Relaxed structures: R-3m KNdS2(10-11) on P42/mnm SnO2(100)

2 cells of KNdS2(10-11) on 4 of SnO2(100), with [01-1-1] along [01-2]; the film is strained by +3.9% and −4.9% in the plane and −0.3% along its normal. The learned potential PET-MAD placed the film on the substrate, for up to three pairs of terminations. DFT then relaxed up to 6 Å on each side of the interface, with the rest of the substrate held and the rest of the film rigid, and the same atoms of each slab alone.

The interface (12 K, 12 Nd, 64 O, 24 S and 32 Sn atoms), relaxed in r2SCAN+rVV10:
144
Lattice="6.4097 4.7519 0 -6.4097 4.7519 0 0 0 56" pbc="T T F"
O -0.001 1.725 7.585
O -3.206 6.477 7.585
O -0.001 6.477 7.585
O 3.204 6.477 7.585
Sn -1.603 2.321 8.62
Sn 1.601 2.321 8.62
Sn -1.604 7.073 8.62
Sn 1.601 7.073 8.62
O -3.205 3.425 9.479
O 0 3.425 9.479
O 3.205 3.425 9.479
O 0 8.177 9.479
O -4.809 5.725 10.137
O -1.604 5.725 10.137
O 1.601 5.725 10.137
O 4.806 5.725 10.137
Sn -0.001 0.005 11.021
Sn -3.206 4.757 11.021
Sn -0.001 4.757 11.021
Sn 3.203 4.757 11.021
O -4.809 3.822 11.929
O -1.604 3.822 11.929
O 1.601 3.822 11.929
O 4.806 3.822 11.929
O 0 1.451 12.481
O -3.205 6.203 12.481
O 0 6.203 12.481
O 3.205 6.203 12.481
Sn -1.602 2.376 13.393
Sn 1.602 2.376 13.393
Sn -1.602 7.128 13.393
Sn 1.602 7.128 13.393
O -3.205 3.299 14.317
O 0 3.3 14.317
O 3.205 3.299 14.317
O 0 8.052 14.317
O -4.807 5.676 14.846
O -1.602 5.676 14.846
O 1.602 5.675 14.846
O 4.807 5.676 14.846
Sn 0 0 15.769
Sn -3.205 4.752 15.769
Sn 0 4.752 15.769
Sn 3.205 4.752 15.769
O -4.807 3.828 16.693
O -1.602 3.828 16.693
O 1.602 3.828 16.693
O 4.807 3.828 16.693
O 0 1.452 17.222
O -3.205 6.204 17.222
O 0 6.204 17.222
O 3.205 6.204 17.222
Sn -1.602 2.376 18.145
Sn 1.602 2.376 18.145
Sn -1.602 7.128 18.145
Sn 1.602 7.128 18.145
O -3.205 3.299 19.069
O 0 3.3 19.069
O 3.205 3.299 19.069
O 0 8.052 19.069
O -4.807 5.676 19.598
O -1.602 5.676 19.598
O 1.602 5.675 19.598
O 4.807 5.676 19.598
Sn 0 0 20.521
Sn -3.205 4.752 20.521
Sn 0 4.752 20.521
Sn 3.205 4.752 20.521
O -4.807 3.843 21.43
O -1.588 3.811 21.449
O 4.801 3.864 21.444
O 1.593 3.829 21.479
O -0.042 6.244 21.928
O 3.229 6.212 21.928
O 0.058 1.419 22.022
O -3.25 6.226 21.978
Sn 1.592 7.137 22.82
Sn -1.567 2.297 22.879
Sn -1.657 7.194 22.879
Sn 1.615 2.367 22.994
O -3.15 3.262 23.719
O -0.027 8.038 23.787
O -0.013 3.248 23.918
O 3.151 3.364 23.89
O 1.617 5.636 24.136
O -1.721 5.709 24.222
O 4.899 5.653 24.419
O -4.796 5.708 24.647
Sn -0.079 4.923 25.043
Sn -3.247 4.493 25.289
Sn 3.191 4.918 25.349
Sn -0.003 9.232 25.465
O 1.642 8.039 25.903
O 4.627 3.688 26.232
O -1.571 4.398 26.348
O 1.359 4.75 26.454
S 3.809 6.479 27.27
K 0.111 2.858 27.521
S -5.814 4.83 27.953
Nd 1.285 6.728 28.227
Nd 4.375 4.087 28.604
S -1.279 6.344 29.465
S 1.794 4.123 29.617
K -1.321 3.443 30.411
K -4.38 5.846 30.411
S 2.041 7.55 30.964
S 5.24 5.173 31.133
Nd 2.601 5.013 32.112
Nd -0.583 7.347 32.069
S 3.13 2.346 33.049
S -0.075 4.722 33.049
K 0.03 1.804 33.882
K -3.175 4.18 33.882
S 3.346 6.013 34.715
S 0.142 8.389 34.715
Nd 3.845 3.349 35.66
Nd 0.641 5.725 35.66
S 1.144 3.061 36.602
S -2.06 5.437 36.602
K -1.955 2.518 37.435
K -5.16 4.894 37.435
S 4.566 4.351 38.269
S 1.361 6.728 38.269
Nd 1.86 4.063 39.213
Nd -1.345 6.439 39.213
S -0.841 3.775 40.156
S -4.046 6.151 40.156
K -0.736 0.857 40.988
K -3.941 3.233 40.988
S 2.58 5.066 41.822
S -0.625 7.442 41.822
Nd 3.098 2.41 42.828
Nd -0.124 4.774 42.822
S 0.373 2.094 43.725
S -2.862 4.471 43.717
K 3.616 6.217 44.703
K 0.477 8.574 44.692
S 0.491 5.574 45.504
S 3.784 3.212 45.585
Nd 0.986 2.903 46.354
Nd -2.267 5.178 46.382
S -1.556 2.741 47.381
S -4.791 5.204 47.424
K 5.153 4.615 48.184

The strained slab of R-3m KNdS2(10-11) alone (12 K, 12 Nd and 24 S atoms), relaxed in r2SCAN+rVV10:
48
Lattice="6.4097 4.7519 0 -6.4097 4.7519 0 0 0 34.56" pbc="T T F"
K 0.441 2.656 6.603
S -2.434 2.091 7.427
S -5.674 4.517 7.438
Nd 4.652 4.436 8.527
Nd 1.48 6.885 8.506
S 1.861 4.122 9.22
S -1.257 6.518 9.309
K -4.353 5.854 10.028
K -1.242 3.506 10.067
S 5.238 5.214 11.084
S 2.062 7.585 11.085
Nd 2.534 4.92 11.954
Nd -0.655 7.309 11.956
S 3.072 2.288 12.894
S -0.133 4.664 12.894
K -0.028 1.746 13.727
K -3.232 4.122 13.727
S 3.288 5.955 14.56
S 0.084 8.331 14.56
Nd 3.787 3.291 15.505
Nd 0.582 5.667 15.505
S 1.086 3.003 16.448
S -2.118 5.379 16.448
K -2.013 2.461 17.28
K -5.218 4.837 17.28
S 4.508 4.294 18.114
S 1.303 6.67 18.114
Nd 1.802 4.006 19.058
Nd -1.403 6.381 19.058
S -0.899 3.717 20.001
S -4.104 6.093 20.001
K -0.794 0.799 20.833
K -3.999 3.175 20.833
S 2.522 5.008 21.667
S -0.683 7.384 21.667
Nd 3.04 2.352 22.673
Nd -0.182 4.716 22.667
S 0.315 2.036 23.57
S -2.92 4.414 23.562
K 3.558 6.159 24.548
K 0.419 8.516 24.537
S 0.433 5.517 25.349
S 3.726 3.154 25.43
Nd 0.928 2.845 26.199
Nd -2.325 5.121 26.227
S -1.614 2.683 27.226
S -4.849 5.146 27.269
K 5.095 4.557 28.029
